Relaxed structures from a DFT study of interstitial O next to interstitial O in SiGe (F-43m); an ordered alloy

They can include metastable forms, forms that only their symmetry keeps from distorting, and reference structures, such as a clean host or a free molecule. Many lattices were held, and may come from another functional. Learned potentials proposed many of the starting structures, and made any amorphous part.

A supercell with the defect (108 Ge, 2 O and 108 Si atoms), relaxed in r2SCAN:
218
Lattice="-0.0001 0 -16.6403 16.6402 0 0.0001 0 -16.6402 0" pbc="T T T"
Ge 0.001 -11.089 -16.627
Ge 5.549 -11.095 -16.637
Ge 11.116 -11.106 -16.635
Ge 2.77 -8.327 -16.639
Ge 13.866 -8.324 -16.638
Ge 13.883 -2.789 -16.635
O 11.392 -15.628 -15.635
Si 1.39 -15.254 -15.254
Si 6.927 -15.259 -15.259
Si 4.16 -12.481 -15.253
Si 9.686 -12.459 -15.267
Si 15.253 -12.473 -15.25
Si 1.388 -9.705 -15.251
Si 6.929 -9.699 -15.25
Si 4.154 -6.957 -15.252
Si 9.705 -6.936 -15.252
Si 15.255 -6.936 -15.254
Si 1.421 -4.194 -15.259
Si 6.884 -4.206 -15.25
Si 12.482 -4.168 -15.257
Si 9.598 -1.504 -15.268
Si 15.35 -1.465 -15.273
Si 4.159 -1.391 -15.256
Si 12.882 -15.194 -15.195
Si 12.482 -9.705 -15.242
O 12.614 -14.058 -14.077
Ge 5.55 -13.868 -13.867
Ge 16.637 -13.87 -13.867
Ge 2.773 -11.097 -13.864
Ge 8.312 -11.078 -13.863
Ge 0.003 -8.318 -13.862
Ge 5.546 -8.322 -13.863
Ge 11.092 -8.318 -13.861
Ge 2.791 -5.565 -13.864
Ge 13.87 -5.55 -13.866
Ge 8.316 -5.55 -13.867
Ge 0.059 -2.825 -13.864
Ge 5.543 -2.776 -13.865
Ge 11.092 -2.781 -13.881
Ge 14.015 -0.128 -13.864
Ge 2.776 -0.003 -13.868
Ge 8.321 -0.004 -13.884
Ge 13.846 -11.092 -13.84
Ge 10.928 -13.541 -13.541
Si 4.16 -15.253 -12.482
Si 9.692 -15.269 -12.462
Si 15.253 -15.252 -12.473
Si 1.382 -12.481 -12.481
Si 6.934 -12.478 -12.48
Si 4.16 -9.709 -12.479
Si 9.696 -9.682 -12.462
Si 15.252 -9.701 -12.48
Si 1.389 -6.933 -12.478
Si 6.923 -6.925 -12.478
Si 12.48 -6.93 -12.476
Si 4.156 -4.157 -12.478
Si 9.706 -4.16 -12.483
Si 15.26 -4.163 -12.483
Si 1.387 -1.383 -12.478
Si 6.935 -1.383 -12.484
Si 12.493 -1.389 -12.509
Si 12.447 -12.262 -12.261
Ge 0.001 -16.628 -11.088
Ge 5.55 -16.637 -11.094
Ge 11.117 -16.638 -11.103
Ge 2.773 -13.866 -11.096
Ge 8.318 -13.862 -11.081
Ge 13.846 -13.843 -11.092
Ge 5.548 -11.092 -11.091
Ge 16.637 -11.092 -11.092
Ge 2.775 -8.323 -11.091
Ge 8.306 -8.304 -11.087
Ge 13.872 -8.309 -11.084
Ge 0.005 -5.544 -11.091
Ge 5.543 -5.542 -11.092
Ge 11.092 -5.544 -11.091
Ge 2.773 -2.769 -11.092
Ge 8.322 -2.772 -11.097
Ge 13.865 -2.774 -11.101
Ge 11.059 -10.928 -10.926
Si 1.388 -15.251 -9.706
Si 6.931 -15.248 -9.703
Si 12.482 -15.242 -9.704
Si 4.159 -12.479 -9.709
Si 9.697 -12.459 -9.68
Si 15.252 -12.48 -9.703
Si 1.386 -9.707 -9.707
Si 6.93 -9.703 -9.704
Si 4.158 -6.932 -9.706
Si 9.704 -6.925 -9.701
Si 15.26 -6.926 -9.703
Si 1.386 -4.155 -9.707
Si 6.933 -4.156 -9.709
Si 12.483 -4.16 -9.709
Si 4.162 -1.384 -9.709
Si 9.718 -1.385 -9.72
Si 15.251 -1.383 -9.715
Si 12.495 -9.602 -9.604
Ge 0.003 -13.863 -8.318
Ge 5.548 -13.863 -8.323
Ge 11.092 -13.862 -8.317
Ge 2.775 -11.092 -8.321
Ge 8.305 -11.087 -8.303
Ge 13.871 -11.086 -8.31
Ge 0.004 -8.319 -8.318
Ge 5.543 -8.319 -8.318
Ge 11.086 -8.254 -8.252
Ge 2.771 -5.545 -8.321
Ge 8.317 -5.543 -8.32
Ge 13.869 -5.543 -8.318
Ge 5.547 -2.772 -8.324
Ge 11.096 -2.774 -8.324
Ge 16.636 -2.771 -8.324
Ge 2.77 0.001 -8.328
Ge 8.327 -0.001 -8.328
Ge 13.866 0.002 -8.324
Si 4.155 -15.252 -6.959
Si 9.705 -15.252 -6.936
Si 15.255 -15.254 -6.937
Si 1.389 -12.478 -6.933
Si 6.923 -12.476 -6.925
Si 12.48 -12.476 -6.931
Si 4.158 -9.706 -6.932
Si 9.704 -9.701 -6.924
Si 15.259 -9.703 -6.928
Si 1.387 -6.933 -6.933
Si 6.933 -6.934 -6.934
Si 12.487 -6.892 -6.893
Si 4.16 -4.16 -6.937
Si 9.708 -4.16 -6.937
Si 15.254 -4.158 -6.935
Si 1.385 -1.387 -6.942
Si 6.937 -1.387 -6.944
Si 12.481 -1.386 -6.937
Ge 2.793 -13.865 -5.565
Ge 2.768 -2.777 -5.554
Ge 8.32 -2.779 -5.554
Ge 13.867 -2.775 -5.55
Ge 0.003 -0.002 -5.552
Ge 5.524 -0.006 -5.583
Ge 11.093 -0.002 -5.551
Ge 8.316 -13.867 -5.549
Ge 13.871 -13.867 -5.55
Ge 0.004 -11.091 -5.544
Ge 5.542 -11.093 -5.54
Ge 11.091 -11.093 -5.543
Ge 2.771 -8.322 -5.544
Ge 8.317 -8.321 -5.542
Ge 13.868 -8.319 -5.542
Ge 5.545 -5.55 -5.549
Ge 11.091 -5.525 -5.524
Ge 16.637 -5.549 -5.548
Si 1.421 -15.26 -4.196
Si 12.482 -15.257 -4.169
Si 6.883 -15.249 -4.208
Si 4.156 -12.478 -4.158
Si 9.705 -12.483 -4.16
Si 15.259 -12.482 -4.163
Si 1.386 -9.707 -4.156
Si 6.933 -9.708 -4.157
Si 12.482 -9.709 -4.16
Si 4.16 -6.937 -4.161
Si 9.707 -6.937 -4.16
Si 15.254 -6.935 -4.159
Si 1.385 -4.165 -4.166
Si 6.935 -4.166 -4.166
Si 4.159 -1.394 -4.177
Si 9.701 -1.391 -4.172
Si 15.259 -1.393 -4.169
Si 12.481 -4.15 -4.15
Ge 8.235 -0.024 -2.855
Ge 13.883 -16.636 -2.788
Ge 0.06 -13.864 -2.825
Ge 5.542 -13.866 -2.775
Ge 11.091 -13.881 -2.78
Ge 2.773 -11.092 -2.769
Ge 8.322 -11.097 -2.771
Ge 13.863 -11.103 -2.773
Ge 5.548 -8.324 -2.772
Ge 11.095 -8.324 -2.773
Ge 16.636 -8.325 -2.771
Ge 2.768 -5.555 -2.777
Ge 8.321 -5.555 -2.778
Ge 13.867 -5.551 -2.773
Ge 0.004 -2.778 -2.777
Ge 5.534 -2.789 -2.789
Ge 11.092 -2.771 -2.769
Ge 2.785 -0.006 -2.786
Si 9.596 -15.267 -1.506
Si 15.352 -15.275 -1.467
Si 4.159 -15.256 -1.392
Si 1.388 -12.477 -1.383
Si 6.935 -12.483 -1.385
Si 12.491 -12.51 -1.387
Si 4.162 -9.708 -1.385
Si 9.718 -9.721 -1.385
Si 15.25 -9.715 -1.384
Si 1.384 -6.941 -1.387
Si 6.938 -6.943 -1.388
Si 12.48 -6.937 -1.386
Si 4.159 -4.177 -1.395
Si 9.702 -4.172 -1.391
Si 15.259 -4.168 -1.393
Si 1.411 -1.402 -1.401
Si 6.905 -1.402 -1.404
Si 12.511 -1.395 -1.394
Ge 10.802 -0.209 -0.21
Ge 14.02 -13.865 -0.128
Ge 2.777 -13.869 -0.001
Ge 8.32 -13.884 -0.004
Ge 8.327 -8.329 0
Ge 0.004 -5.552 0
Ge 5.525 -5.583 -0.006
Ge 11.093 -5.552 0
Ge 8.237 -2.855 -0.024
Ge 2.786 -2.788 -0.004
Ge 0.038 -0.018 -0.016
Ge 5.542 -0.005 -0.004
